Relaxed structures: Nb(110) on CaTiO3(100) (orthorhombic perovskite structure)

The metal film is strained to fit the substrate, and the learned potential PET-MAD placed it. DFT then relaxed the substrate's upper half and the film's two nearest planes, with the rest of the film rigid.

The interface (16 Ca, 44 Nb, 48 O and 16 Ti atoms), relaxed in r2SCAN+rVV10:
124
Lattice="0 5.3505 0 -15.2156 0 0 0 0 29.9513" pbc="T T F"
O -15.111 1.726 5.5
O -11.515 1.726 5.5
O -7.503 1.726 5.5
O -3.908 1.726 5.5
O -13.313 4.987 6.15
O -5.705 4.987 6.15
Ca -9.509 2.681 6.242
Ca -1.901 2.681 6.242
O -9.509 0.121 6.401
O -1.902 0.121 6.401
Ti -15.131 0.257 6.456
Ti -11.495 0.257 6.456
Ti -7.523 0.257 6.456
Ti -3.887 0.257 6.456
Ca -13.313 2.774 6.593
Ca -5.705 2.774 6.593
O -11.18 3.74 7.515
O -7.839 3.74 7.515
O -3.572 3.74 7.515
O -0.231 3.74 7.515
O -14.922 1.06 8.074
O -11.704 1.06 8.074
O -7.314 1.06 8.074
O -4.096 1.06 8.074
Ca -9.51 5.338 8.905
Ca -1.902 5.338 8.905
Ti -11.407 2.808 9.105
Ti -7.613 2.808 9.105
Ti -3.799 2.808 9.105
Ti -0.005 2.808 9.105
O -13.313 3.09 9.055
O -5.706 3.09 9.055
O -9.509 2.283 9.19
O -1.901 2.283 9.19
Ca -13.313 0.095 9.478
Ca -5.706 0.095 9.478
O -11.104 4.233 10.292
O -7.916 4.233 10.292
O -3.496 4.233 10.292
O -0.308 4.233 10.292
O -4.139 1.579 10.746
O -14.885 1.591 10.77
O -11.727 1.584 10.805
O -7.295 1.572 10.775
Ca -9.53 2.754 11.575
Ca -1.864 2.783 11.576
Ti -7.637 0.061 11.848
Ti -3.783 0.076 11.811
Ti -11.391 0.059 11.872
Ti -0.03 0.097 11.865
O -9.511 0.424 11.922
O -1.907 0.441 11.86
O -13.316 4.988 11.929
O -5.707 4.963 11.91
Ca -13.335 2.661 12.131
Ca -5.702 2.656 12.078
O -11.105 3.806 13.139
O -7.977 3.809 13.094
O -3.436 3.844 13.062
O -0.284 3.893 13.161
O -7.409 1.135 13.526
O -15.088 1.235 13.515
O -3.976 1.189 13.471
O -11.575 1.103 13.581
Ca -1.983 0.039 14.172
Ca -9.487 5.283 14.245
Ca -13.413 5.281 14.382
Ca -5.65 5.29 14.381
Ti -7.59 2.669 14.618
Ti -3.729 2.699 14.609
O -5.693 3.01 14.614
Ti -11.382 2.629 14.69
Ti -0.1 2.724 14.751
O -13.318 2.879 14.802
O -1.937 2.133 15.253
O -9.398 2.055 15.357
O -3.727 4.427 15.729
O -0.805 4.528 15.826
O -10.773 4.18 15.93
O -7.857 4.373 15.865
Nb -5.182 3.027 16.99
Nb -0.943 1.095 17.136
Nb -13.418 1.921 17.082
Nb -2.294 3.522 17.113
Nb -3.896 0.634 17.206
Nb -6.665 0.18 17.324
Nb -10.65 2.435 17.284
Nb -7.974 2.6 17.284
Nb -9.33 5.153 17.314
Nb -14.703 4.166 17.414
Nb -12.088 4.927 17.427
Nb -5.814 1.733 19.614
Nb -3.068 2.191 19.575
Nb -0.32 2.688 19.615
Nb -7.194 4.17 19.642
Nb -4.45 4.618 19.568
Nb -1.682 5.111 19.58
Nb -14.137 0.323 19.674
Nb -11.387 0.858 19.682
Nb -8.579 1.254 19.672
Nb -12.768 3.243 19.678
Nb -9.987 3.754 19.668
Nb -6.527 0.295 22.026
Nb -3.761 0.782 22.026
Nb -0.994 1.268 22.026
Nb -13.443 1.754 22.026
Nb -10.677 2.241 22.026
Nb -7.91 2.727 22.026
Nb -5.144 3.214 22.026
Nb -2.377 3.7 22.026
Nb -14.826 4.186 22.026
Nb -12.06 4.673 22.026
Nb -9.293 5.159 22.026
Nb -14.135 0.295 24.356
Nb -11.368 0.782 24.356
Nb -8.602 1.268 24.356
Nb -5.835 1.754 24.356
Nb -3.069 2.241 24.356
Nb -0.302 2.727 24.356
Nb -12.752 3.214 24.356
Nb -9.985 3.7 24.356
Nb -7.219 4.186 24.356
Nb -4.452 4.673 24.356
Nb -1.686 5.159 24.356

The substrate's slab alone (16 Ca, 48 O and 16 Ti atoms), relaxed in r2SCAN+rVV10:
80
Lattice="0 5.3505 0 -15.2156 0 0 0 0 29.9513" pbc="T T F"
O -15.111 1.726 5.5
O -11.515 1.726 5.5
O -7.503 1.726 5.5
O -3.908 1.726 5.5
O -13.313 4.987 6.15
O -5.705 4.987 6.15
Ca -9.509 2.681 6.242
Ca -1.901 2.681 6.242
O -9.509 0.121 6.401
O -1.902 0.121 6.401
Ti -15.131 0.257 6.456
Ti -11.495 0.257 6.456
Ti -7.523 0.257 6.456
Ti -3.887 0.257 6.456
Ca -13.313 2.774 6.593
Ca -5.705 2.774 6.593
O -11.18 3.74 7.515
O -7.839 3.74 7.515
O -3.572 3.74 7.515
O -0.231 3.74 7.515
O -14.922 1.06 8.074
O -11.704 1.06 8.074
O -7.314 1.06 8.074
O -4.096 1.06 8.074
Ca -9.51 5.338 8.905
Ca -1.902 5.338 8.905
Ti -11.407 2.808 9.105
Ti -7.613 2.808 9.105
Ti -3.799 2.808 9.105
Ti -0.005 2.808 9.105
O -13.313 3.09 9.055
O -5.706 3.09 9.055
O -9.509 2.283 9.19
O -1.901 2.283 9.19
Ca -13.313 0.095 9.478
Ca -5.706 0.095 9.478
O -11.104 4.233 10.292
O -7.916 4.233 10.292
O -3.496 4.233 10.292
O -0.308 4.233 10.292
O -14.908 1.567 10.773
O -11.72 1.567 10.773
O -7.3 1.567 10.773
O -4.112 1.567 10.773
Ca -9.51 2.765 11.549
Ca -1.902 2.765 11.549
O -13.314 4.949 11.839
O -5.706 4.949 11.839
Ti -15.209 0.129 11.94
Ti -11.418 0.129 11.941
Ti -7.601 0.129 11.94
Ti -3.811 0.129 11.941
O -9.51 0.414 11.991
O -1.902 0.414 11.991
Ca -13.314 2.659 12.144
Ca -5.706 2.659 12.144
O -11.108 3.726 12.961
O -7.913 3.726 12.961
O -3.5 3.726 12.961
O -0.305 3.726 12.961
O -14.972 1.044 13.541
O -11.656 1.044 13.541
O -7.364 1.044 13.541
O -4.048 1.044 13.541
Ca -9.51 0.078 14.456
Ca -1.902 0.078 14.456
O -13.314 2.843 14.601
O -5.706 2.843 14.601
Ti -11.322 2.913 14.572
Ti -7.698 2.913 14.572
Ti -3.715 2.913 14.572
Ti -0.09 2.913 14.572
Ca -13.314 5.28 14.804
Ca -5.706 5.28 14.804
O -9.51 2.288 14.881
O -1.902 2.288 14.881
O -11.293 4.371 15.546
O -7.727 4.371 15.546
O -3.685 4.371 15.546
O -0.12 4.371 15.546

The strained film alone (44 Nb atoms), relaxed in r2SCAN+rVV10:
44
Lattice="0 5.3505 0 -15.2156 0 0 0 0 29.9513" pbc="T T F"
Nb -7.124 0.145 17.757
Nb -4.357 0.632 17.757
Nb -1.591 1.118 17.757
Nb -14.04 1.604 17.757
Nb -11.273 2.091 17.757
Nb -8.507 2.577 17.757
Nb -5.74 3.064 17.757
Nb -2.974 3.55 17.757
Nb -0.207 4.036 17.757
Nb -12.657 4.523 17.757
Nb -9.89 5.009 17.757
Nb -14.731 0.145 20.065
Nb -11.965 0.632 20.065
Nb -9.198 1.118 20.065
Nb -6.432 1.604 20.065
Nb -3.666 2.091 20.065
Nb -0.899 2.577 20.065
Nb -13.348 3.063 20.065
Nb -10.582 3.55 20.065
Nb -7.815 4.036 20.065
Nb -5.049 4.523 20.065
Nb -2.282 5.009 20.065
Nb -7.123 0.144 22.452
Nb -4.357 0.631 22.452
Nb -1.59 1.117 22.452
Nb -14.039 1.604 22.452
Nb -11.273 2.09 22.452
Nb -8.506 2.576 22.452
Nb -5.74 3.063 22.452
Nb -2.973 3.549 22.452
Nb -0.207 4.036 22.452
Nb -12.656 4.522 22.452
Nb -9.89 5.008 22.452
Nb -14.731 0.144 24.782
Nb -11.964 0.631 24.782
Nb -9.198 1.117 24.782
Nb -6.431 1.604 24.782
Nb -3.665 2.09 24.782
Nb -0.899 2.576 24.782
Nb -13.348 3.063 24.782
Nb -10.581 3.549 24.782
Nb -7.815 4.036 24.782
Nb -5.048 4.522 24.782
Nb -2.282 5.008 24.782
